Relaxed surfaces of LiSr2Ge2 (P4/mbm)

Miller indices refer to the conventional cell with roughly a = 7.7 Å, c = 4.7 Å. A slab's termination, or an adsorbate's site, needn't be the most stable one. Unless it was free, the lattice is the bulk crystal's, which may come from another functional.

A (201) slab with H added as an adsorbate (12 Ge, 1 H, 6 Li and 12 Sr atoms, net moment 2.1 μB), relaxed in RPBE with the first 16 atoms held:
31
Lattice="8.0352 0 0 0 12.2377 0 0 0 22.8317" pbc="T T F"
Ge 5.001 4.148 6.541
Ge 7.052 10.267 6.541
Sr 5.488 0.904 6.764
Sr 6.564 7.023 6.764
Li 7.864 3.412 7.442
Li 4.189 9.531 7.442
Sr 1.386 0.068 7.646
Ge 3.12 2.914 7.645
Sr 2.631 6.187 7.646
Ge 0.897 9.033 7.645
Ge 7.103 1.452 9.461
Ge 4.95 7.571 9.461
Sr 5.47 4.325 9.848
Sr 6.582 10.444 9.848
Li 4.018 0.843 10.166
Li 0 6.962 10.166
Sr 1.445 3.486 10.487
Sr 2.501 9.604 10.518
Ge 0.946 0.257 10.791
Ge 3.078 6.363 10.879
Ge 4.815 11.042 12.619
Ge 7.159 4.91 12.697
Sr 5.421 7.747 12.66
Sr 6.737 1.543 12.833
Li 3.823 4.431 12.932
Li 0.006 10.764 13.223
Sr 1.459 6.972 13.59
Sr 2.305 0.72 13.711
Ge 1.073 3.78 13.75
Ge 3.105 9.753 13.791
H 0.062 0.057 14.208

A (201) slab with H added as an adsorbate (12 Ge, 1 H, 6 Li and 12 Sr atoms, net moment 1.6 μB), relaxed in RPBE with the first 16 atoms held:
31
Lattice="8.0352 0 0 0 12.2377 0 0 0 22.8317" pbc="T T F"
Ge 5.001 4.148 6.541
Ge 7.052 10.267 6.541
Sr 5.488 0.904 6.764
Sr 6.564 7.023 6.764
Li 7.864 3.412 7.442
Li 4.189 9.531 7.442
Sr 1.386 0.068 7.646
Ge 3.12 2.914 7.645
Sr 2.631 6.187 7.646
Ge 0.897 9.033 7.645
Ge 7.103 1.452 9.461
Ge 4.95 7.571 9.461
Sr 5.47 4.325 9.848
Sr 6.582 10.444 9.848
Li 4.018 0.843 10.166
Li 0 6.962 10.166
Sr 1.517 3.429 10.495
Sr 2.564 9.608 10.504
Ge 0.902 0.221 10.861
Ge 3.073 6.367 10.858
H 4.062 2.546 11.856
Sr 6.574 1.676 12.621
Ge 7.173 4.931 12.662
Sr 5.403 7.702 12.696
Ge 4.965 10.976 12.709
Li 3.839 4.263 12.764
Li 0.128 10.558 12.91
Sr 2.61 0.837 13.421
Sr 1.516 6.887 13.584
Ge 0.96 3.67 13.766
Ge 3.062 9.792 13.806

A (201) slab with N added as an adsorbate (12 Ge, 6 Li, 1 N and 12 Sr atoms, net moment 2.1 μB), relaxed in RPBE with the first 16 atoms held:
31
Lattice="8.0352 0 0 0 12.2377 0 0 0 22.8317" pbc="T T F"
Ge 5.001 4.148 6.541
Ge 7.052 10.267 6.541
Sr 5.488 0.904 6.764
Sr 6.564 7.023 6.764
Li 7.864 3.412 7.442
Li 4.189 9.531 7.442
Sr 1.386 0.068 7.646
Ge 3.12 2.914 7.645
Sr 2.631 6.187 7.646
Ge 0.897 9.033 7.645
Ge 7.103 1.452 9.461
Ge 4.95 7.571 9.461
Sr 5.47 4.325 9.848
Sr 6.582 10.444 9.848
Li 4.018 0.843 10.166
Li 0 6.962 10.166
Sr 1.471 3.476 10.467
Ge 0.912 0.272 10.819
Sr 2.574 9.654 10.795
Ge 3.078 6.352 10.889
Sr 5.539 7.504 12.632
Sr 6.661 1.593 12.723
Ge 7.311 4.843 12.69
Ge 5.235 10.883 12.825
Li 3.686 4.37 12.964
Li 0.01 10.391 13.02
N 1.808 9.858 13.425
Sr 2.471 0.191 13.511
Sr 1.485 7.152 13.618
Ge 1.099 3.586 13.797
Ge 3.529 9.432 14.019

A (201) slab with N added as an adsorbate (12 Ge, 6 Li, 1 N and 12 Sr atoms, net moment 1.4 μB), relaxed in RPBE with the first 16 atoms held:
31
Lattice="8.0352 0 0 0 12.2377 0 0 0 22.8317" pbc="T T F"
Ge 5.001 4.148 6.541
Ge 7.052 10.267 6.541
Sr 5.488 0.904 6.764
Sr 6.564 7.023 6.764
Li 7.864 3.412 7.442
Li 4.189 9.531 7.442
Sr 1.386 0.068 7.646
Ge 3.12 2.914 7.645
Sr 2.631 6.187 7.646
Ge 0.897 9.033 7.645
Ge 7.103 1.452 9.461
Ge 4.95 7.571 9.461
Sr 5.47 4.325 9.848
Sr 6.582 10.444 9.848
Li 4.018 0.843 10.166
Li 0 6.962 10.166
Sr 1.459 3.46 10.456
Sr 2.567 9.618 10.515
Ge 2.985 6.373 10.833
Ge 0.911 0.21 10.865
N 5.734 4.132 12.398
Sr 5.362 7.615 12.646
Sr 6.631 1.847 12.769
Li 3.876 4.404 12.786
Ge 7.312 4.991 12.842
Ge 4.996 10.991 12.753
Li 8.023 10.573 12.908
Sr 2.506 0.674 13.577
Sr 1.551 6.894 13.65
Ge 1.22 3.671 13.781
Ge 3.109 9.734 13.82

A (201) slab with N added as an adsorbate (12 Ge, 6 Li, 1 N and 12 Sr atoms, net moment 1.3 μB), relaxed in RPBE with the first 16 atoms held:
31
Lattice="8.0352 0 0 0 12.2377 0 0 0 22.8317" pbc="T T F"
Ge 5.001 4.148 6.541
Ge 7.052 10.267 6.541
Sr 5.488 0.904 6.764
Sr 6.564 7.023 6.764
Li 7.864 3.412 7.442
Li 4.189 9.531 7.442
Sr 1.386 0.068 7.646
Ge 3.12 2.914 7.645
Sr 2.631 6.187 7.646
Ge 0.897 9.033 7.645
Ge 7.103 1.452 9.461
Ge 4.95 7.571 9.461
Sr 5.47 4.325 9.848
Sr 6.582 10.444 9.848
Li 4.018 0.843 10.166
Li 0 6.962 10.166
Sr 1.452 3.523 10.52
Sr 2.223 9.426 10.587
Ge 3.197 6.298 10.834
Ge 0.963 0.308 10.874
N 0.037 8.61 11.758
Sr 5.768 7.919 12.482
Ge 4.694 11.138 12.525
Sr 6.618 1.524 12.671
Ge 7.001 4.758 12.748
Li 0.154 10.299 12.674
Li 3.975 4.587 12.931
Sr 1.278 7.12 13.248
Sr 2.434 0.873 13.653
Ge 0.859 3.673 13.82
Ge 3.127 9.918 13.852

A (201) slab (12 Ge, 6 Li and 12 Sr atoms, net moment 2.5 μB), relaxed in RPBE with the first 16 atoms held:
30
Lattice="8.0352 0 0 0 12.2377 0 0 0 22.8317" pbc="T T F"
Ge 5.001 4.148 6.541
Ge 7.052 10.267 6.541
Sr 5.488 0.904 6.764
Sr 6.564 7.023 6.764
Li 7.864 3.412 7.442
Li 4.189 9.531 7.442
Sr 1.386 0.068 7.646
Ge 3.12 2.914 7.645
Sr 2.631 6.187 7.646
Ge 0.897 9.033 7.645
Ge 7.103 1.452 9.461
Ge 4.95 7.571 9.461
Sr 5.47 4.325 9.848
Sr 6.582 10.444 9.848
Li 4.018 0.843 10.166
Li 0 6.962 10.166
Sr 1.451 3.483 10.489
Sr 2.564 9.604 10.481
Ge 0.932 0.237 10.871
Ge 3.086 6.358 10.869
Sr 6.646 1.629 12.688
Ge 7.131 4.9 12.684
Sr 5.392 7.748 12.694
Ge 4.903 11.021 12.687
Li 3.841 4.391 12.891
Li 0.197 10.502 12.899
Sr 2.542 0.8 13.566
Sr 1.466 6.9 13.566
Ge 0.974 3.667 13.8
Ge 3.011 9.787 13.781
